Relaxed structures from a DFT study of an ordered alloy with S on 1 of 8 N sites in AlN (P63mc); wurtzite structure, neutral Al8N7S cell of symmetry P3m1, in shear on (10-10) along [-12-10]

They can include metastable forms, forms that only their symmetry keeps from distorting, and reference structures, such as a clean host or a free molecule. Many lattices were held, and may come from another functional.

The crystal with its guest (Al8N7S), relaxed in r2SCAN with the lattice free:
{"group": "P3m1", "cell": {"a": 6.366, "c": 5.165}, "sites": [["Al", "1b", "1/3", "2/3", 0.0622], ["Al", "1c", "2/3", "1/3", 0.5044], ["Al", "3d", 0.1365, 0.2731, 0.481], ["Al", "3d", 0.3374, 0.1687, 0.9975], ["N", "1c", "2/3", "1/3", 0.1289], ["N", "3d", 0.1642, 0.3283, 0.1166], ["N", "3d", 0.3441, 0.172, 0.63], ["S", "1b", "1/3", "2/3", 0.6132]]}

The crystal with its guest (8 Al, 7 N and 1 S atoms), relaxed in r2SCAN with its shear strain held at 1.4% and its other strains free:
16
Lattice="0.0076 5.1651 0 -3.1053 -0.0004 5.5141 3.2597 -0.0004 5.5141" pbc="T T T"
N 0.005 4.564 1.851
Al -0.254 2.68 2
Al 0.071 0.014 3.686
N 0.109 1.913 3.702
Al -1.533 2.68 4.263
Al 1.651 2.56 4.595
N 1.654 4.499 4.596
N -1.527 4.563 4.568
Al 1.683 0.012 6.411
N 1.691 1.911 6.374
S -1.485 1.997 6.433
Al -1.49 4.843 6.433
N 0.129 4.561 7.367
Al 0.398 2.681 7.522
Al 0.109 0.011 9.203
N 0.083 1.908 9.223

The crystal with its guest (8 Al, 7 N and 1 S atoms), relaxed in r2SCAN with its shear strain held at 3.5% and its other strains free:
16
Lattice="0.0183 5.1637 0 -2.9869 -0.0034 5.5193 3.3728 -0.0034 5.5193" pbc="T T T"
N 0.047 4.564 1.852
Al -0.204 2.676 1.997
Al 0.148 0.013 3.687
N 0.195 1.913 3.7
Al -1.444 2.677 4.267
Al 1.74 2.556 4.601
N 1.747 4.496 4.602
N -1.43 4.559 4.573
Al 1.82 0.009 6.417
N 1.839 1.907 6.379
S -1.323 1.994 6.435
Al -1.337 4.838 6.438
N 0.287 4.555 7.378
Al 0.563 2.678 7.535
Al 0.302 0.003 9.213
N 0.285 1.9 9.234

The crystal with its guest (8 Al, 7 N and 1 S atoms), relaxed in r2SCAN with its shear strain held at 7% and its other strains free:
16
Lattice="0.0373 5.1586 0 -2.785 -0.0118 5.5366 3.5568 -0.0118 5.5366" pbc="T T T"
N 0.118 4.56 1.86
Al -0.117 2.667 1.995
Al 0.277 0.01 3.694
N 0.34 1.91 3.699
Al -1.294 2.668 4.28
Al 1.886 2.546 4.622
N -1.266 4.547 4.592
N 1.899 4.485 4.624
Al 2.046 0 6.438
N 2.085 1.898 6.397
S -1.052 1.982 6.444
Al -1.078 4.822 6.454
N 0.55 4.537 7.409
Al 0.837 2.667 7.57
Al 0.624 -0.015 9.244
N 0.62 1.879 9.265

The crystal with its guest (8 Al, 7 N and 1 S atoms), relaxed in r2SCAN with its shear strain held at 10.5% and its other strains free:
16
Lattice="0.0581 5.15 0 -2.5779 -0.0251 5.5633 3.7357 -0.0251 5.5633" pbc="T T T"
N 0.192 4.552 1.873
Al -0.028 2.654 1.997
Al 0.405 0.003 3.705
N 0.486 1.902 3.702
Al -1.139 2.653 4.302
N -1.099 4.528 4.62
Al 2.031 2.53 4.653
N 2.049 4.468 4.658
N 2.329 1.883 6.423
Al 2.269 -0.014 6.47
S -0.777 1.964 6.458
Al -0.815 4.794 6.479
N 0.814 4.511 7.456
Al 1.109 2.646 7.617
Al 0.944 -0.042 9.289
N 0.957 1.849 9.309

The crystal with its guest (8 Al, 7 N and 1 S atoms), relaxed in r2SCAN with its shear strain held at 14% and its other strains free:
16
Lattice="0.0808 5.1377 0 -2.3661 -0.0421 5.5971 3.9098 -0.0421 5.5971" pbc="T T T"
N 0.269 4.54 1.891
Al 0.063 2.638 2.002
Al 0.533 -0.006 3.72
N 0.632 1.892 3.704
Al -0.983 2.632 4.329
Al 2.174 2.51 4.694
N 2.198 4.446 4.702
N -0.927 4.501 4.657
Al 2.491 -0.032 6.512
S -0.498 1.94 6.473
N 2.573 1.864 6.458
Al -0.546 4.757 6.51
N 1.08 4.476 7.517
Al 1.381 2.616 7.675
Al 1.347 5.062 9.347
N 1.292 1.812 9.363

The crystal with its guest (8 Al, 7 N and 1 S atoms), relaxed in r2SCAN with its shear strain held at 17.5% and its other strains free:
16
Lattice="0.102 5.1197 0 -2.1515 -0.0624 5.6344 4.0811 -0.0624 5.6344" pbc="T T T"
N 0.347 4.523 1.91
Al 0.156 2.619 2.009
Al 0.66 -0.019 3.735
N 0.776 1.876 3.706
Al -0.827 2.606 4.359
Al 2.313 2.48 4.743
N -0.758 4.468 4.696
N 2.34 4.416 4.753
N 2.819 1.838 6.499
S -0.214 1.914 6.487
Al -0.274 4.712 6.54
Al 2.714 -0.056 6.557
N 1.344 4.434 7.585
Al 1.649 2.579 7.738
N 1.625 1.768 9.422
Al 1.686 5.003 9.41

The crystal with its guest (8 Al, 7 N and 1 S atoms), relaxed in r2SCAN with its shear strain held at 21% and its other strains free:
16
Lattice="0.1201 5.0989 0 -1.932 -0.0813 5.6734 4.2475 -0.0813 5.6734" pbc="T T T"
N 0.427 4.501 1.929
Al 0.25 2.597 2.014
Al 0.788 -0.031 3.747
N 0.913 1.862 3.702
Al -0.673 2.58 4.392
N -0.592 4.435 4.736
Al 2.442 2.451 4.797
N 2.474 4.386 4.813
N 3.063 1.817 6.544
S 0.074 1.885 6.496
Al 2.94 -0.076 6.608
Al 0.004 4.658 6.567
N 1.609 4.392 7.66
Al 1.913 2.541 7.807
N 1.953 1.727 9.484
Al 2.021 4.944 9.478

The crystal with its guest (8 Al, 7 N and 1 S atoms), relaxed in r2SCAN with its shear strain held at 24.5% and its other strains free:
16
Lattice="0.1235 5.0739 0 -1.7083 -0.0919 5.7088 4.4097 -0.0919 5.7088" pbc="T T T"
N 0.508 4.475 1.935
Al 0.345 2.575 2.016
Al 0.907 -0.038 3.742
N 1.036 1.853 3.686
Al -0.533 2.556 4.423
N -0.445 4.407 4.768
Al 2.549 2.425 4.862
N 2.576 4.363 4.88
S 0.374 1.87 6.487
N 3.311 1.803 6.596
Al 0.292 4.607 6.574
Al 3.177 -0.089 6.661
N 1.867 4.358 7.739
Al 2.169 2.51 7.876
N 2.262 1.702 9.548
Al 2.331 4.898 9.546

The crystal with its guest (8 Al, 7 N and 1 S atoms), relaxed in r2SCAN with its shear strain held at 28% and its other strains free:
16
Lattice="0.1015 5.0585 0 -1.4768 -0.0802 5.7334 4.5642 -0.0802 5.7334" pbc="T T T"
N 0.616 4.464 1.908
Al 0.434 2.579 2.01
Al 1.003 -0.027 3.7
N 1.13 1.86 3.658
Al -0.416 2.554 4.444
N -0.341 4.406 4.772
Al 2.618 2.415 4.928
N 2.598 4.366 4.975
S 0.671 1.883 6.464
Al 0.628 4.576 6.519
N 3.554 1.817 6.642
Al 3.448 -0.071 6.728
N 2.129 4.362 7.825
Al 2.419 2.513 7.938
N 2.54 1.722 9.605
Al 2.581 4.905 9.619

The crystal with its guest (8 Al, 7 N and 1 S atoms), relaxed in r2SCAN with its shear strain held at 22.75% and its other strains free:
16
Lattice="0.1239 5.0855 0 -1.8206 -0.0882 5.6928 4.3291 -0.0882 5.6928" pbc="T T T"
N 0.468 4.487 1.934
Al 0.298 2.584 2.016
Al 0.848 -0.036 3.748
N 0.978 1.856 3.696
Al -0.601 2.566 4.408
Al 2.499 2.437 4.83
N -0.516 4.419 4.755
N 2.529 4.373 4.848
S 0.224 1.876 6.494
Al 3.057 -0.084 6.637
N 3.186 1.808 6.57
Al 0.147 4.631 6.575
N 1.738 4.372 7.7
Al 2.043 2.523 7.843
N 2.11 1.711 9.518
Al 2.178 4.917 9.514

The crystal with its guest (Al8N7S), relaxed in PBEsol with the lattice free:
{"group": "P3m1", "cell": {"a": 6.383, "c": 5.172}, "sites": [["Al", "1a", 0, 0, 0.5044], ["Al", "1c", "2/3", "1/3", 0.0643], ["Al", "3d", 0.0595, 0.5297, 0.4809], ["Al", "3d", 0.1646, 0.3292, 0.9977], ["N", "1a", 0, 0, 0.129], ["N", "3d", 0.0054, 0.5027, 0.1161], ["N", "3d", 0.1615, 0.323, 0.6296], ["S", "1c", "2/3", "1/3", 0.6135]]}

The crystal with its guest (8 Al, 7 N and 1 S atoms), relaxed in PBEsol with its shear strain held at 1.4% and its other strains free:
16
Lattice="0.0077 5.1715 0 -3.1136 -0.0004 5.529 3.2684 -0.0004 5.529" pbc="T T T"
N 0.003 4.572 1.857
Al -0.251 2.683 2.003
Al 0.071 0.013 3.696
N 0.107 1.917 3.711
Al -1.537 2.684 4.279
Al 1.655 2.563 4.608
N 1.658 4.504 4.608
N -1.531 4.57 4.578
Al 1.688 0.012 6.428
N 1.696 1.915 6.393
S -1.487 1.998 6.45
Al -1.493 4.838 6.45
N 0.131 4.569 7.388
Al 0.396 2.685 7.541
Al 0.109 0.01 9.228
N 0.085 1.913 9.247

The crystal with its guest (8 Al, 7 N and 1 S atoms), relaxed in PBEsol with its shear strain held at 3.5% and its other strains free:
16
Lattice="0.0192 5.1699 0 -2.9946 -0.0035 5.5346 3.3816 -0.0035 5.5346" pbc="T T T"
N 0.045 4.571 1.858
Al -0.199 2.679 2
Al 0.149 0.013 3.697
N 0.194 1.917 3.708
Al -1.448 2.681 4.283
Al 1.744 2.559 4.614
N 1.75 4.501 4.615
N -1.434 4.566 4.584
Al 1.825 0.008 6.435
N 1.846 1.912 6.399
S -1.323 1.994 6.452
Al -1.339 4.832 6.456
N 0.289 4.563 7.399
Al 0.562 2.682 7.555
Al 0.303 0.002 9.239
N 0.287 1.904 9.259

The crystal with its guest (8 Al, 7 N and 1 S atoms), relaxed in PBEsol with its shear strain held at 7% and its other strains free:
16
Lattice="0.0396 5.1641 0 -2.7915 -0.013 5.5527 3.5654 -0.013 5.5527" pbc="T T T"
N 0.117 4.566 1.867
Al -0.111 2.668 1.997
Al 0.278 0.009 3.704
N 0.34 1.914 3.706
Al -1.297 2.67 4.297
Al 1.889 2.548 4.636
N 1.902 4.489 4.638
N -1.269 4.553 4.603
N 2.094 1.901 6.417
Al 2.051 -0.002 6.457
S -1.047 1.982 6.461
Al -1.078 4.814 6.473
N 0.553 4.544 7.433
Al 0.837 2.669 7.591
Al 0.625 -0.018 9.271
N 0.624 1.882 9.292

The crystal with its guest (8 Al, 7 N and 1 S atoms), relaxed in PBEsol with its shear strain held at 10.5% and its other strains free:
16
Lattice="0.0621 5.1541 0 -2.5828 -0.0274 5.5809 3.7437 -0.0274 5.5809" pbc="T T T"
N 0.192 4.556 1.881
Al -0.019 2.653 1.999
Al 0.406 0.001 3.717
N 0.487 1.906 3.707
Al -1.142 2.654 4.319
N -1.1 4.532 4.634
Al 2.033 2.53 4.67
N 2.052 4.47 4.675
N 2.341 1.885 6.447
Al 2.274 -0.018 6.491
S -0.765 1.962 6.474
Al -0.811 4.783 6.499
N 0.818 4.515 7.483
Al 1.11 2.646 7.641
N 0.962 1.85 9.339
Al 1.008 5.107 9.32

The crystal with its guest (8 Al, 7 N and 1 S atoms), relaxed in PBEsol with its shear strain held at 14% and its other strains free:
16
Lattice="0.0859 5.1393 0 -2.3688 -0.0474 5.6168 3.9167 -0.0474 5.6168" pbc="T T T"
N 0.27 4.541 1.9
Al 0.075 2.633 2.003
Al 0.535 -0.011 3.733
N 0.633 1.893 3.709
Al -0.984 2.63 4.348
Al 2.173 2.505 4.715
N 2.2 4.444 4.723
N -0.928 4.501 4.672
Al 2.496 -0.04 6.535
S -0.48 1.934 6.487
N 2.588 1.862 6.484
Al -0.538 4.74 6.531
N 1.085 4.474 7.548
Al 1.382 2.611 7.703
N 1.298 1.807 9.396
Al 1.353 5.053 9.381

The crystal with its guest (8 Al, 7 N and 1 S atoms), relaxed in PBEsol with its shear strain held at 17.5% and its other strains free:
16
Lattice="0.1079 5.1178 0 -2.1518 -0.0697 5.6556 4.0865 -0.0697 5.6556" pbc="T T T"
N 0.349 4.518 1.919
Al 0.172 2.608 2.009
Al 0.662 -0.026 3.749
N 0.777 1.876 3.708
Al -0.828 2.6 4.38
N -0.76 4.464 4.713
Al 2.308 2.474 4.766
N 2.34 4.413 4.779
N 2.836 1.837 6.528
S -0.189 1.902 6.497
Al 2.72 -0.064 6.585
Al -0.262 4.686 6.561
N 1.35 4.426 7.619
Al 1.649 2.568 7.77
Al 1.693 4.987 9.447
N 1.631 1.76 9.459

The crystal with its guest (8 Al, 7 N and 1 S atoms), relaxed in PBEsol with its shear strain held at 24.5% and its other strains free:
16
Lattice="0.1119 5.0579 0 -1.7073 -0.088 5.7354 4.416 -0.088 5.7354" pbc="T T T"
N 0.498 4.454 1.947
Al 0.358 2.553 2.012
N 1.027 1.864 3.686
Al 0.913 -0.04 3.754
Al -0.539 2.542 4.476
N -0.466 4.4 4.783
Al 2.538 2.427 4.893
N 2.558 4.369 4.915
S 0.393 1.858 6.498
N 3.325 1.816 6.639
Al 0.297 4.571 6.594
Al 3.191 -0.089 6.694
N 1.864 4.352 7.788
Al 2.134 2.497 7.905
N 2.268 1.725 9.59
Al 2.321 4.896 9.593

The crystal with its guest (8 Al, 7 N and 1 S atoms), relaxed in PBEsol with its shear strain held at 21% and its other strains free:
16
Lattice="0.1237 5.0901 0 -1.9303 -0.0882 5.6974 4.2521 -0.0882 5.6974" pbc="T T T"
N 0.43 4.486 1.937
Al 0.269 2.578 2.012
N 0.913 1.863 3.701
Al 0.788 -0.039 3.759
Al -0.676 2.568 4.421
Al 2.433 2.443 4.829
N -0.597 4.426 4.754
N 2.467 4.382 4.844
S 0.107 1.872 6.502
Al 2.949 -0.086 6.64
N 3.083 1.814 6.58
Al 0.021 4.623 6.587
N 1.615 4.379 7.702
Al 1.906 2.524 7.842
N 1.957 1.722 9.526
Al 2.025 4.925 9.522

The crystal with its guest (Al8N7S), relaxed in RPBE with the lattice free:
{"group": "P3m1", "cell": {"a": 6.455, "c": 5.234}, "sites": [["Al", "1a", 0, 0, 0.0631], ["Al", "1b", "1/3", "2/3", 0.5046], ["Al", "3d", 0.004, 0.502, 0.9977], ["Al", "3d", 0.3932, 0.1966, 0.4809], ["N", "1b", "1/3", "2/3", 0.1289], ["N", "3d", 0.0104, 0.5052, 0.6298], ["N", "3d", 0.3383, 0.1692, 0.1165], ["S", "1a", 0, 0, 0.6128]]}

The crystal with its guest (8 Al, 7 N and 1 S atoms), relaxed in RPBE with its shear strain held at 1.4% and its other strains free:
16
Lattice="0.0074 5.234 0 -3.1489 -0.0004 5.5915 3.3055 -0.0004 5.5915" pbc="T T T"
N 0.004 4.625 1.877
Al -0.256 2.716 2.027
Al 0.071 0.013 3.738
N 0.109 1.939 3.754
Al -1.554 2.717 4.325
N -1.549 4.624 4.632
Al 1.675 2.592 4.66
N 1.677 4.559 4.66
Al 1.706 0.012 6.501
N 1.715 1.937 6.465
S -1.506 2.026 6.523
Al -1.511 4.903 6.523
N 0.131 4.622 7.471
Al 0.402 2.718 7.627
Al 0.111 0.01 9.332
N 0.086 1.935 9.351

The crystal with its guest (8 Al, 7 N and 1 S atoms), relaxed in RPBE with its shear strain held at 3.5% and its other strains free:
16
Lattice="0.0184 5.2327 0 -3.0289 -0.0032 5.5967 3.4202 -0.0032 5.5967" pbc="T T T"
N 0.047 4.625 1.878
Al -0.204 2.712 2.024
Al 0.149 0.013 3.739
N 0.196 1.94 3.751
Al -1.464 2.714 4.329
N -1.45 4.62 4.638
Al 1.765 2.589 4.666
N 1.771 4.556 4.666
Al 1.844 0.009 6.508
N 1.865 1.934 6.471
S -1.342 2.022 6.525
Al -1.357 4.898 6.528
N 0.29 4.616 7.481
Al 0.569 2.715 7.64
Al 0.306 0.003 9.342
N 0.291 1.927 9.362

The crystal with its guest (8 Al, 7 N and 1 S atoms), relaxed in RPBE with its shear strain held at 7% and its other strains free:
16
Lattice="0.0376 5.2275 0 -2.824 -0.0119 5.615 3.6067 -0.0119 5.615" pbc="T T T"
N 0.119 4.621 1.887
Al -0.116 2.703 2.022
Al 0.279 0.01 3.747
N 0.343 1.936 3.751
Al -1.31 2.704 4.343
Al 1.914 2.579 4.687
N 1.926 4.545 4.689
N -1.284 4.607 4.657
Al 2.072 -0.001 6.529
N 2.114 1.924 6.489
S -1.067 2.011 6.536
Al -1.096 4.882 6.546
N 0.556 4.598 7.514
Al 0.848 2.704 7.675
Al 0.632 -0.017 9.374
N 0.632 1.906 9.394

The crystal with its guest (8 Al, 7 N and 1 S atoms), relaxed in RPBE with its shear strain held at 10.5% and its other strains free:
16
Lattice="0.059 5.2194 0 -2.6144 -0.0245 5.6416 3.7884 -0.0245 5.6416" pbc="T T T"
N 0.194 4.613 1.9
Al -0.026 2.691 2.024
Al 0.409 0.005 3.759
N 0.491 1.93 3.753
Al -1.153 2.69 4.364
Al 2.062 2.564 4.718
N 2.079 4.529 4.723
N -1.113 4.588 4.686
N 2.362 1.91 6.516
S -0.788 1.993 6.549
Al 2.298 -0.013 6.561
Al -0.829 4.856 6.571
N 0.825 4.572 7.561
Al 1.125 2.684 7.722
N 0.973 1.877 9.438
Al 1.016 5.177 9.42

The crystal with its guest (8 Al, 7 N and 1 S atoms), relaxed in RPBE with its shear strain held at 14% and its other strains free:
16
Lattice="0.0793 5.2066 0 -2.4001 -0.0444 5.676 3.9654 -0.0444 5.676" pbc="T T T"
N 0.269 4.6 1.919
Al 0.067 2.674 2.029
Al 0.538 -0.007 3.775
N 0.638 1.916 3.757
Al -0.995 2.667 4.392
N -0.942 4.559 4.722
Al 2.206 2.541 4.761
N 2.228 4.504 4.768
Al 2.522 -0.034 6.604
N 2.609 1.887 6.552
S -0.505 1.966 6.564
Al -0.56 4.816 6.602
N 1.092 4.533 7.622
Al 1.399 2.65 7.781
N 1.313 1.835 9.493
Al 1.36 5.125 9.478

The crystal with its guest (8 Al, 7 N and 1 S atoms), relaxed in RPBE with its shear strain held at 17.5% and its other strains free:
16
Lattice="0.1009 5.1901 0 -2.1817 -0.0622 5.7145 4.1384 -0.0622 5.7145" pbc="T T T"
N 0.349 4.584 1.939
Al 0.162 2.656 2.035
Al 0.667 -0.018 3.792
N 0.783 1.903 3.758
Al -0.837 2.644 4.423
Al 2.345 2.516 4.809
N -0.771 4.529 4.762
N 2.374 4.477 4.822
S -0.217 1.94 6.578
N 2.857 1.867 6.593
Al -0.284 4.772 6.634
Al 2.747 -0.053 6.652
N 1.361 4.495 7.692
Al 1.671 2.617 7.846
Al 1.705 5.073 9.544
N 1.651 1.796 9.553

The crystal with its guest (8 Al, 7 N and 1 S atoms), relaxed in RPBE with its shear strain held at 21% and its other strains free:
16
Lattice="0.1202 5.1675 0 -1.9601 -0.0799 5.7544 4.3081 -0.0799 5.7544" pbc="T T T"
Al 0.259 2.632 2.04
N 0.431 4.559 1.957
Al 0.793 -0.028 3.803
N 0.923 1.89 3.754
Al -0.681 2.618 4.457
N -0.602 4.495 4.803
Al 2.478 2.488 4.866
N 2.509 4.448 4.88
N 3.106 1.845 6.641
S 0.077 1.914 6.586
Al 2.976 -0.073 6.705
Al -0.001 4.72 6.662
N 1.631 4.452 7.769
Al 1.938 2.579 7.915
N 1.984 1.758 9.618
Al 2.045 5.015 9.614

The crystal with its guest (8 Al, 7 N and 1 S atoms), relaxed in RPBE with its shear strain held at 24.5% and its other strains free:
16
Lattice="0.1192 5.1409 0 -1.7349 -0.0896 5.7916 4.4743 -0.0896 5.7916" pbc="T T T"
Al 0.352 2.606 2.04
N 0.508 4.529 1.967
N 1.043 1.882 3.737
Al 0.916 -0.035 3.801
Al -0.54 2.592 4.497
N -0.459 4.466 4.833
Al 2.588 2.466 4.93
N 2.613 4.427 4.949
S 0.377 1.896 6.581
N 3.357 1.833 6.697
Al 0.282 4.666 6.672
Al 3.219 -0.085 6.762
N 1.89 4.417 7.851
Al 2.189 2.547 7.983
N 2.299 1.739 9.682
Al 2.355 4.971 9.683

The crystal with its guest (8 Al, 7 N and 1 S atoms), relaxed in RPBE with its shear strain held at 28% and its other strains free:
16
Lattice="0.0897 5.1133 0 -1.5092 -0.0723 5.8303 4.6399 -0.0723 5.8303" pbc="T T T"
Al 0.436 2.592 2.041
N 0.578 4.505 1.966
N 1.139 1.896 3.719
Al 1.026 -0.023 3.783
Al -0.414 2.579 4.56
N -0.354 4.455 4.852
Al 2.685 2.469 4.993
N 2.672 4.433 5.033
S 0.658 1.902 6.578
Al 0.569 4.631 6.661
Al 3.48 -0.064 6.829
N 3.603 1.858 6.763
N 2.142 4.415 7.948
Al 2.407 2.543 8.046
N 2.604 1.776 9.748
Al 2.624 4.978 9.765

The crystal with its guest (8 Al, 7 N and 1 S atoms), relaxed in RPBE with its shear strain held at 22.61% and its other strains free:
16
Lattice="0.1212 5.1557 0 -1.8564 -0.0871 5.7727 4.3845 -0.0871 5.7727" pbc="T T T"
Al 0.302 2.619 2.041
N 0.466 4.546 1.963
N 0.98 1.884 3.747
Al 0.85 -0.033 3.805
Al -0.615 2.604 4.475
N -0.533 4.479 4.82
Al 2.53 2.476 4.896
N 2.56 4.436 4.912
S 0.215 1.903 6.585
Al 3.085 -0.081 6.731
N 3.221 1.837 6.667
Al 0.129 4.693 6.67
N 1.75 4.433 7.808
Al 2.056 2.562 7.949
N 2.13 1.744 9.649
Al 2.19 4.99 9.647
